Relaxed structures: F-43m BN(110) on Ia-3 Ho2O3(110)

8 cells of BN(110) on 1 of Ho2O3(110), with [1-1-2] along [1-1-1]; the film is strained by +2.8% and +2.8% in the plane and −0.4% along its normal. The learned potential PET-MAD placed the film on the substrate, for up to three pairs of terminations. DFT then relaxed up to 6 Å on each side of the interface, with the rest of the substrate held and the rest of the film rigid, and the same atoms of each slab alone.

The interface (88 B, 40 Ho, 88 N and 60 O atoms), relaxed in r2SCAN+rVV10:
276
Lattice="9.0931 0 0 -3.031 8.573 0 0 0 44.8" pbc="T T F"
O 5.105 0.793 6.6
Ho 1.711 5.082 6.63
O 5.371 7.931 6.598
O 3.893 5.097 6.666
Ho 4.335 2.896 6.834
O -0.445 5.47 6.799
O 2.014 3.032 6.926
Ho -1.734 7.216 6.859
Ho 7.255 1.172 7.023
O 6.44 3.249 6.994
Ho 4.357 6.539 8.229
O -0.756 8.485 8.248
O 2.009 6.332 8.365
O -0.491 2.248 8.527
Ho -1.49 4.251 8.493
O 6.551 6.285 8.639
Ho 1.489 8.553 8.56
Ho 1.673 2.008 8.85
O 6.746 0.083 8.891
O 3.996 2.173 8.874
O 6.543 3.222 10.314
O 4.045 5.572 10.29
Ho -1.327 7.343 10.262
O -0.474 5.216 10.395
Ho 7.751 1.348 10.475
Ho 1.716 5.638 10.493
O 2.035 3.442 10.568
O 0.832 7.784 10.634
O 0.839 0.787 10.653
Ho 4.363 3.365 10.716
O 3.879 8.567 12.04
Ho 7.381 4.426 12.12
O -2.309 6.666 12.128
O 3.753 1.824 12.272
Ho 1.515 2.143 12.36
O -0.722 2.463 12.448
Ho 4.546 6.43 12.36
O 2.309 6.194 12.593
Ho 1.712 8.434 12.601
O 5.214 4.292 12.681
Ho 7.774 0.933 13.976
O 0.992 0.848 14.139
O 2.183 3.49 14.051
O -0.848 5.078 14.061
Ho 4.35 2.937 14.216
Ho -1.712 7.223 14.216
O 0.468 7.648 14.293
O 5.593 1.078 14.382
O 5.07 7.323 14.372
Ho 1.319 5.497 14.457
O 8.101 2.098 15.84
Ho 1.319 2.282 15.832
O 5.34 4.203 15.752
O 2.563 6.57 15.984
Ho 4.546 0 16.073
Ho -1.516 4.287 16.073
O 3.5 2.003 16.161
Ho 4.743 6.291 16.313
O -2.039 6.475 16.305
O 0.722 4.37 16.393
Ho 4.743 3.076 17.688
O 0.992 1.25 17.773
O 0.468 7.495 17.763
O 5.593 0.925 17.852
Ho 7.774 1.349 17.929
Ho 1.712 5.636 17.929
O 5.07 7.725 18.006
O 6.91 3.495 18.084
O 3.879 5.083 18.094
Ho -1.712 7.64 18.169
O 0.84 4.274 19.445
Ho 4.348 0.147 19.55
O 3.77 2.376 19.576
O 6.788 6.112 19.7
Ho 1.52 2.14 19.756
Ho 4.562 6.422 19.78
O 2.327 6.759 19.859
O 8.355 1.893 20.033
Ho -1.313 4.139 19.997
O -0.865 8.563 20.069
Ho 1.767 5.226 21.392
O 5.219 0.833 21.521
O 4.09 5.1 21.527
O 5.224 7.766 21.556
Ho 4.325 2.92 21.722
O 2.073 3.046 21.74
O 6.495 3.397 21.715
Ho -1.692 7.234 21.671
O -0.449 5.392 21.783
Ho 7.373 1.216 21.954
O 2.403 0.023 22.875
O 2.213 6.45 23.09
O -0.446 2.436 23.189
Ho 4.4 6.567 23.237
Ho -1.467 4.27 23.328
Ho 1.47 8.392 23.367
Ho 1.62 1.867 23.478
O 6.75 0.133 23.943
O 3.793 2.31 23.929
O 6.632 6.386 23.891
B 4.277 2.042 25.295
B -1.859 6.293 25.304
B 4.242 8.481 25.309
N 8.743 0.523 25.421
N 5.708 2.651 25.422
N -0.393 6.912 25.408
N 4.139 0.448 25.488
N 1.105 2.669 25.525
N 7.191 4.718 25.51
N 2.605 4.77 25.475
N 4.122 6.86 25.478
B -0.226 1.948 25.677
B 1.323 4.125 25.729
B 5.871 4.055 25.709
B 2.804 6.221 25.687
B -0.205 8.338 25.68
N 6.456 0.463 26.626
B 6.467 2.039 26.63
N 3.433 2.601 26.641
B 0.379 6.353 26.637
N 6.436 6.892 26.615
B -2.642 8.478 26.619
N 1.907 0.461 26.653
B 1.966 2.057 26.69
N 7.97 2.599 26.68
B -1.111 4.196 26.69
B 3.452 4.164 26.654
N 4.935 4.736 26.663
N 0.375 4.763 26.673
B 4.957 6.35 26.65
N 1.893 6.889 26.666
B 1.939 8.499 26.663
B 4.2 2.059 27.936
B -1.883 6.352 27.925
B 4.19 8.491 27.93
N 4.198 0.449 27.966
N 8.741 0.445 27.957
B -0.348 2.037 27.982
N 1.173 2.588 27.976
N 5.713 2.588 27.958
B 1.179 4.195 27.997
B 5.717 4.185 27.985
N 2.683 4.73 27.971
N 7.226 4.732 27.971
B 2.688 6.338 27.981
N -0.361 6.879 27.955
N 4.193 6.876 27.961
B -0.341 8.477 27.98
N 1.918 0.449 29.223
N 6.464 0.449 29.223
B 1.918 2.056 29.223
B 6.464 2.056 29.223
N 3.433 2.592 29.223
N 7.98 2.592 29.223
B -1.113 4.2 29.223
B 3.433 4.2 29.223
N 0.402 4.736 29.223
N 4.949 4.736 29.223
B 0.402 6.343 29.223
B 4.949 6.343 29.223
N 1.918 6.879 29.223
N 6.464 6.879 29.223
B -2.629 8.486 29.223
B 1.918 8.486 29.223
N 4.191 0.449 30.494
N 8.738 0.449 30.494
B -0.355 2.056 30.494
B 4.191 2.056 30.494
N 1.16 2.592 30.494
N 5.707 2.592 30.494
B 1.16 4.2 30.494
B 5.707 4.2 30.494
N 2.676 4.736 30.494
N 7.222 4.736 30.494
B -1.871 6.343 30.494
B 2.676 6.343 30.494
N -0.355 6.879 30.494
N 4.191 6.879 30.494
B -0.355 8.486 30.494
B 4.191 8.486 30.494
N 1.918 0.449 31.765
N 6.464 0.449 31.765
B 1.918 2.056 31.765
B 6.464 2.056 31.765
N 3.433 2.592 31.765
N 7.98 2.592 31.765
B -1.113 4.2 31.765
B 3.433 4.2 31.765
N 0.402 4.736 31.765
N 4.949 4.736 31.765
B 0.402 6.343 31.765
B 4.949 6.343 31.765
N 1.918 6.879 31.765
N 6.464 6.879 31.765
B -2.629 8.486 31.765
B 1.918 8.486 31.765
N 4.191 0.449 33.036
N 8.738 0.449 33.036
B -0.355 2.056 33.036
B 4.191 2.056 33.036
N 1.16 2.592 33.036
N 5.707 2.592 33.036
B 1.16 4.2 33.036
B 5.707 4.2 33.036
N 2.676 4.736 33.036
N 7.222 4.736 33.036
B -1.871 6.343 33.036
B 2.676 6.343 33.036
N -0.355 6.879 33.036
N 4.191 6.879 33.036
B -0.355 8.486 33.036
B 4.191 8.486 33.036
N 1.918 0.449 34.307
N 6.464 0.449 34.307
B 1.918 2.056 34.307
B 6.464 2.056 34.307
N 3.433 2.592 34.307
N 7.98 2.592 34.307
B -1.113 4.2 34.307
B 3.433 4.2 34.307
N 0.402 4.736 34.307
N 4.949 4.736 34.307
B 0.402 6.343 34.307
B 4.949 6.343 34.307
N 1.918 6.879 34.307
N 6.464 6.879 34.307
B -2.629 8.486 34.307
B 1.918 8.486 34.307
N 4.192 0.447 35.566
N 8.739 0.447 35.566
B -0.351 2.053 35.551
B 4.196 2.053 35.551
N 1.161 2.591 35.566
N 5.708 2.591 35.566
B 1.165 4.197 35.551
B 5.711 4.197 35.551
N 2.677 4.734 35.566
N 7.223 4.734 35.566
B -1.866 6.34 35.551
B 2.68 6.34 35.551
N -0.354 6.877 35.566
N 4.192 6.877 35.566
B -0.351 8.483 35.551
B 4.196 8.483 35.551
N 1.894 0.466 36.883
N 6.441 0.466 36.883
B 1.921 2.054 36.895
B 6.467 2.054 36.895
N 3.409 2.609 36.883
N 7.956 2.609 36.883
B -1.11 4.197 36.895
B 3.436 4.197 36.895
N 0.378 4.753 36.883
N 4.925 4.753 36.883
B 0.405 6.341 36.895
B 4.952 6.341 36.895
N 1.894 6.896 36.883
N 6.44 6.896 36.883
B -2.626 8.484 36.895
B 1.921 8.484 36.895
B -0.196 1.944 37.868
B 4.351 1.944 37.868
B 1.32 4.087 37.868
B 5.866 4.087 37.868
B -1.711 6.23 37.868
B 2.835 6.23 37.868
B -0.196 8.374 37.868
B 4.351 8.374 37.868
N 4.126 0.496 38.073
N 8.672 0.496 38.073
N 1.095 2.64 38.073
N 5.641 2.64 38.073
N 2.61 4.783 38.073
N 7.157 4.783 38.073
N -0.421 6.926 38.073
N 4.126 6.926 38.073

The strained slab of F-43m BN(110) alone (88 B and 88 N atoms), relaxed in r2SCAN+rVV10:
176
Lattice="9.0931 0 0 -3.031 8.573 0 0 0 25.92" pbc="T T F"
N 4.115 0.472 6.648
N 1.083 2.617 6.646
N 5.628 2.617 6.647
N -0.432 6.903 6.646
N 4.113 6.904 6.646
N 8.662 0.472 6.651
N 2.6 4.76 6.65
N 7.148 4.758 6.651
B -0.212 1.924 6.845
B 4.333 1.925 6.844
B 1.304 4.068 6.844
B 5.851 4.068 6.845
B -1.726 6.21 6.845
B 2.818 6.213 6.845
B -0.212 8.354 6.843
B 4.334 8.355 6.843
N 1.887 0.44 7.841
N 6.436 0.443 7.842
B 1.913 2.028 7.817
B 6.459 2.031 7.818
N 3.4 2.585 7.841
N 7.948 2.582 7.842
B -1.116 4.17 7.824
B 3.431 4.173 7.822
N 0.371 4.729 7.84
N 4.919 4.729 7.842
B 0.397 6.316 7.818
B 4.944 6.317 7.818
N 1.884 6.872 7.842
N 6.434 6.869 7.842
B -2.632 8.457 7.823
B 1.916 8.46 7.819
N 4.186 0.423 9.158
N 8.729 0.425 9.161
B -0.356 2.031 9.167
B 4.186 2.029 9.166
N 1.158 2.567 9.159
N 5.699 2.563 9.159
B 1.155 4.172 9.166
B 5.702 4.169 9.168
N 2.668 4.711 9.161
N 7.213 4.711 9.16
B -1.872 6.317 9.168
B 2.671 6.316 9.166
N -0.359 6.855 9.159
N 4.185 6.851 9.159
B -0.358 8.46 9.167
B 4.187 8.456 9.168
N 1.906 0.427 10.418
N 6.453 0.427 10.418
B 1.906 2.034 10.418
B 6.453 2.034 10.418
N 3.422 2.57 10.418
N 7.968 2.57 10.418
B -1.125 4.178 10.418
B 3.422 4.178 10.418
N 0.391 4.713 10.418
N 4.938 4.713 10.418
B 0.391 6.321 10.418
B 4.937 6.321 10.418
N 1.906 6.857 10.418
N 6.453 6.857 10.418
B -2.64 8.464 10.418
B 1.906 8.464 10.418
N 4.18 0.427 11.689
N 8.726 0.427 11.689
B -0.367 2.034 11.689
B 4.18 2.034 11.689
N 1.149 2.57 11.689
N 5.695 2.57 11.689
B 1.149 4.178 11.689
B 5.695 4.178 11.689
N 2.664 4.713 11.689
N 7.211 4.713 11.689
B -1.882 6.321 11.689
B 2.664 6.321 11.689
N -0.367 6.857 11.689
N 4.18 6.857 11.689
B -0.367 8.464 11.689
B 4.18 8.464 11.689
N 1.906 0.427 12.96
N 6.453 0.427 12.96
B 1.906 2.034 12.96
B 6.453 2.034 12.96
N 3.422 2.57 12.96
N 7.968 2.57 12.96
B -1.125 4.178 12.96
B 3.422 4.178 12.96
N 0.391 4.713 12.96
N 4.938 4.713 12.96
B 0.391 6.321 12.96
B 4.937 6.321 12.96
N 1.906 6.857 12.96
N 6.453 6.857 12.96
B -2.64 8.464 12.96
B 1.906 8.464 12.96
N 4.18 0.427 14.231
N 8.726 0.427 14.231
B -0.367 2.034 14.231
B 4.18 2.034 14.231
N 1.149 2.57 14.231
N 5.695 2.57 14.231
B 1.149 4.178 14.231
B 5.695 4.178 14.231
N 2.664 4.713 14.231
N 7.211 4.713 14.231
B -1.882 6.321 14.231
B 2.664 6.321 14.231
N -0.367 6.857 14.231
N 4.18 6.857 14.231
B -0.367 8.464 14.231
B 4.18 8.464 14.231
N 1.906 0.427 15.502
N 6.453 0.427 15.502
B 1.906 2.034 15.502
B 6.453 2.034 15.502
N 3.422 2.57 15.502
N 7.968 2.57 15.502
B -1.125 4.178 15.502
B 3.422 4.178 15.502
N 0.391 4.713 15.502
N 4.938 4.713 15.502
B 0.391 6.321 15.502
B 4.937 6.321 15.502
N 1.906 6.857 15.502
N 6.453 6.857 15.502
B -2.64 8.464 15.502
B 1.906 8.464 15.502
B -0.362 2.031 16.747
B 4.184 2.031 16.747
B 1.153 4.175 16.747
B 5.7 4.175 16.747
B -1.878 6.318 16.747
B 2.669 6.318 16.747
B -0.362 8.461 16.747
B 4.184 8.461 16.747
N 4.181 0.425 16.761
N 8.727 0.425 16.761
N 1.15 2.568 16.761
N 5.697 2.568 16.761
N 2.666 4.712 16.761
N 7.212 4.712 16.761
N -0.366 6.855 16.761
N 4.181 6.855 16.761
N 1.882 0.444 18.078
N 6.429 0.444 18.078
B 1.909 2.032 18.09
B 6.456 2.032 18.09
N 3.398 2.587 18.078
N 7.944 2.587 18.078
B -1.122 4.175 18.09
B 3.425 4.175 18.09
N 0.367 4.731 18.078
N 4.913 4.731 18.078
B 0.394 6.319 18.09
B 4.94 6.319 18.09
N 1.882 6.874 18.078
N 6.429 6.874 18.078
B -2.637 8.462 18.09
B 1.909 8.462 18.09
B -0.207 1.922 19.063
B 4.339 1.922 19.063
B 1.308 4.065 19.063
B 5.855 4.065 19.063
B -1.723 6.208 19.063
B 2.824 6.208 19.063
B -0.207 8.351 19.063
B 4.339 8.351 19.063
N 4.114 0.474 19.269
N 8.661 0.474 19.269
N 1.083 2.618 19.269
N 5.63 2.618 19.269
N 2.599 4.761 19.269
N 7.146 4.761 19.269
N -0.432 6.904 19.269
N 4.114 6.904 19.269

The interface (88 B, 40 Ho, 88 N and 60 O atoms), relaxed in r2SCAN+rVV10:
276
Lattice="9.0931 0 0 -3.031 8.573 0 0 0 44.8" pbc="T T F"
O 0.842 4.227 6.517
O 3.809 2.333 6.576
Ho 4.295 0.214 6.696
O 6.609 5.887 6.729
O 2.426 6.913 6.764
Ho 1.524 2.198 6.879
Ho 4.576 6.478 6.916
O 2.256 0.013 7.13
O -0.674 1.921 7.086
Ho -1.246 4.128 7.066
Ho 1.705 5.299 8.238
O 5.203 0.79 8.54
O 4.006 5.184 8.515
O 5.21 7.761 8.487
Ho 4.366 2.966 8.63
Ho -1.695 7.21 8.562
O 2.053 3.067 8.808
O 6.547 3.356 8.783
O -0.467 5.348 8.778
Ho 7.418 1.241 8.891
O -0.733 8.477 10.201
O 2.029 6.371 10.275
Ho 4.343 6.563 10.317
O -0.46 2.288 10.468
Ho -1.501 4.295 10.54
O 6.536 6.288 10.606
Ho 1.511 8.571 10.552
Ho 1.721 2.015 10.769
O 4.027 2.207 10.764
O 6.798 0.069 10.866
Ho -1.319 7.362 12.179
O 6.531 3.208 12.254
O -0.469 5.212 12.342
O 4.023 5.537 12.264
Ho 7.774 1.349 12.419
Ho 1.712 5.636 12.419
O 2.039 3.439 12.497
O 0.848 0.797 12.585
O 0.848 7.782 12.575
Ho 4.35 3.354 12.66
Ho 7.381 4.426 14.035
O -2.309 6.666 14.043
O 3.879 8.567 13.955
O 3.753 1.824 14.187
Ho 1.515 2.143 14.276
Ho 4.546 6.43 14.276
O -0.722 2.463 14.364
O 2.309 6.194 14.508
Ho 1.712 8.434 14.516
O 5.214 4.292 14.596
Ho 7.774 0.933 15.891
O 2.183 3.49 15.966
O -0.848 5.078 15.976
O 0.992 0.848 16.055
Ho 4.35 2.937 16.132
Ho -1.712 7.223 16.132
O 0.468 7.648 16.209
O 5.593 1.078 16.297
O 5.07 7.323 16.287
Ho 1.319 5.497 16.372
Ho 1.319 2.282 17.747
O 5.34 4.203 17.667
O 8.101 2.098 17.755
O 2.563 6.57 17.9
Ho 4.546 0 17.988
Ho -1.516 4.287 17.988
O 3.5 2.003 18.076
Ho 4.743 6.291 18.228
O -2.039 6.475 18.22
O 0.722 4.37 18.308
Ho 4.746 3.091 19.586
O 0.449 7.479 19.647
O 5.599 0.941 19.735
O 1.005 1.294 19.75
Ho 7.769 1.383 19.836
Ho 1.705 5.628 19.844
O 3.855 5.088 19.948
O 5.103 7.749 19.869
O 6.922 3.513 20.076
Ho -1.723 7.638 20.062
Ho 4.331 0.155 21.399
O 3.637 2.372 21.365
O 0.864 4.296 21.556
O 6.881 6.043 21.595
Ho 4.551 6.415 21.661
O 2.319 6.794 21.733
Ho 1.504 2.117 21.756
O 8.368 1.953 21.92
O 2.174 0.001 22.055
Ho -1.269 4.121 22.16
O 5.282 0.909 23.144
O 4.006 5.015 23.141
O 5.339 7.79 23.157
Ho 1.833 5.291 23.303
Ho 4.409 2.953 23.413
Ho -1.77 7.208 23.424
Ho 7.306 1.015 23.546
O 2.301 3.088 24.016
O 6.805 3.181 23.969
O -0.441 5.411 24.02
B 1.912 3.429 25.416
B 6.464 3.583 25.359
B -1.028 5.621 25.43
N 6.596 5.113 25.494
N 8.143 0.715 25.623
N 3.59 0.751 25.569
N 0.49 2.841 25.55
N 5.033 2.875 25.59
N 2.089 5.068 25.556
N -0.942 7.249 25.57
N 3.597 7.181 25.562
B 0.356 1.439 25.81
B 4.875 1.421 25.801
B 3.411 5.709 25.768
B 4.907 7.815 25.8
B 0.362 7.893 25.793
N 2.767 2.906 26.739
N 7.321 2.928 26.729
B -0.287 3.466 26.715
N -0.227 5.059 26.719
B 1.256 5.583 26.742
B 5.858 5.587 26.712
N 1.281 0.774 26.778
N 5.828 0.771 26.762
B 2.76 1.346 26.76
B 7.303 1.369 26.788
B 4.257 3.456 26.761
N 4.321 5.052 26.755
N 1.286 7.207 26.758
N 5.846 7.198 26.763
B -1.754 7.753 26.771
B 2.769 7.753 26.765
B 2.011 3.457 28.03
B 6.568 3.465 28.02
N 6.571 5.063 28.044
B -1.007 5.587 28.024
N 3.53 0.787 28.074
N 8.076 0.792 28.073
B 0.496 1.343 28.091
B 5.032 1.34 28.093
N 0.497 2.93 28.061
N 5.037 2.931 28.063
N 2.021 5.069 28.056
B 3.53 5.599 28.071
N -1.009 7.212 28.061
N 3.534 7.212 28.067
B 0.493 7.754 28.084
B 5.045 7.754 28.083
N 1.263 0.78 29.321
N 5.809 0.78 29.321
B 2.778 1.316 29.321
B 7.325 1.316 29.321
N 2.778 2.924 29.321
N 7.325 2.924 29.321
B -0.253 3.459 29.321
B 4.294 3.459 29.321
N -0.253 5.067 29.321
N 4.294 5.067 29.321
B 1.263 5.603 29.321
B 5.809 5.603 29.321
N 1.263 7.21 29.321
N 5.809 7.21 29.321
B -1.768 7.746 29.321
B 2.778 7.746 29.321
N 3.536 0.78 30.592
N 8.083 0.78 30.592
B 0.505 1.316 30.592
B 5.051 1.316 30.592
N 0.505 2.924 30.592
N 5.051 2.924 30.592
B 2.02 3.459 30.592
B 6.567 3.459 30.592
N 2.02 5.067 30.592
N 6.567 5.067 30.592
B -1.01 5.603 30.592
B 3.536 5.603 30.592
N -1.01 7.21 30.592
N 3.536 7.21 30.592
B 0.505 7.746 30.592
B 5.051 7.746 30.592
N 1.263 0.78 31.863
N 5.809 0.78 31.863
B 2.778 1.316 31.863
B 7.325 1.316 31.863
N 2.778 2.924 31.863
N 7.325 2.924 31.863
B -0.253 3.459 31.863
B 4.294 3.459 31.863
N -0.253 5.067 31.863
N 4.294 5.067 31.863
B 1.263 5.603 31.863
B 5.809 5.603 31.863
N 1.263 7.21 31.863
N 5.809 7.21 31.863
B -1.768 7.746 31.863
B 2.778 7.746 31.863
N 3.536 0.78 33.134
N 8.083 0.78 33.134
B 0.505 1.316 33.134
B 5.051 1.316 33.134
N 0.505 2.924 33.134
N 5.051 2.924 33.134
B 2.02 3.459 33.134
B 6.567 3.459 33.134
N 2.02 5.067 33.134
N 6.567 5.067 33.134
B -1.01 5.603 33.134
B 3.536 5.603 33.134
N -1.01 7.21 33.134
N 3.536 7.21 33.134
B 0.505 7.746 33.134
B 5.051 7.746 33.134
N 1.263 0.78 34.406
N 5.809 0.78 34.406
B 2.778 1.316 34.406
B 7.325 1.316 34.406
N 2.778 2.924 34.406
N 7.325 2.924 34.406
B -0.253 3.459 34.406
B 4.294 3.459 34.406
N -0.253 5.067 34.406
N 4.294 5.067 34.406
B 1.263 5.603 34.406
B 5.809 5.603 34.406
N 1.263 7.21 34.406
N 5.809 7.21 34.406
B -1.768 7.746 34.406
B 2.778 7.746 34.406
B 0.5 1.319 35.65
B 5.047 1.319 35.65
B 2.016 3.463 35.65
B 6.563 3.463 35.65
B -1.015 5.606 35.65
B 3.532 5.606 35.65
B 0.501 7.749 35.65
B 5.047 7.749 35.65
N 3.534 0.781 35.664
N 8.081 0.781 35.664
N 0.503 2.924 35.664
N 5.05 2.924 35.664
N 2.019 5.067 35.664
N 6.565 5.067 35.664
N -1.012 7.211 35.664
N 3.534 7.211 35.664
N 1.287 0.763 36.981
N 5.833 0.763 36.981
B 2.775 1.318 36.993
B 7.322 1.318 36.993
N 2.803 2.906 36.981
N 7.349 2.906 36.981
B -0.256 3.461 36.993
B 4.291 3.461 36.993
N -0.229 5.05 36.981
N 4.318 5.05 36.981
B 1.26 5.605 36.993
B 5.806 5.605 36.993
N 1.287 7.193 36.981
N 5.833 7.193 36.981
B -1.771 7.748 36.993
B 2.775 7.748 36.993
B 0.346 1.429 37.966
B 4.892 1.429 37.966
B 1.861 3.572 37.966
B 6.408 3.572 37.966
B -1.17 5.715 37.966
B 3.377 5.715 37.966
B 0.346 7.859 37.966
B 4.892 7.859 37.966
N 3.603 0.735 38.172
N 8.149 0.735 38.172
N 0.571 2.878 38.172
N 5.118 2.878 38.172
N 2.087 5.021 38.172
N 6.634 5.021 38.172
N -0.944 7.164 38.172
N 3.602 7.164 38.172
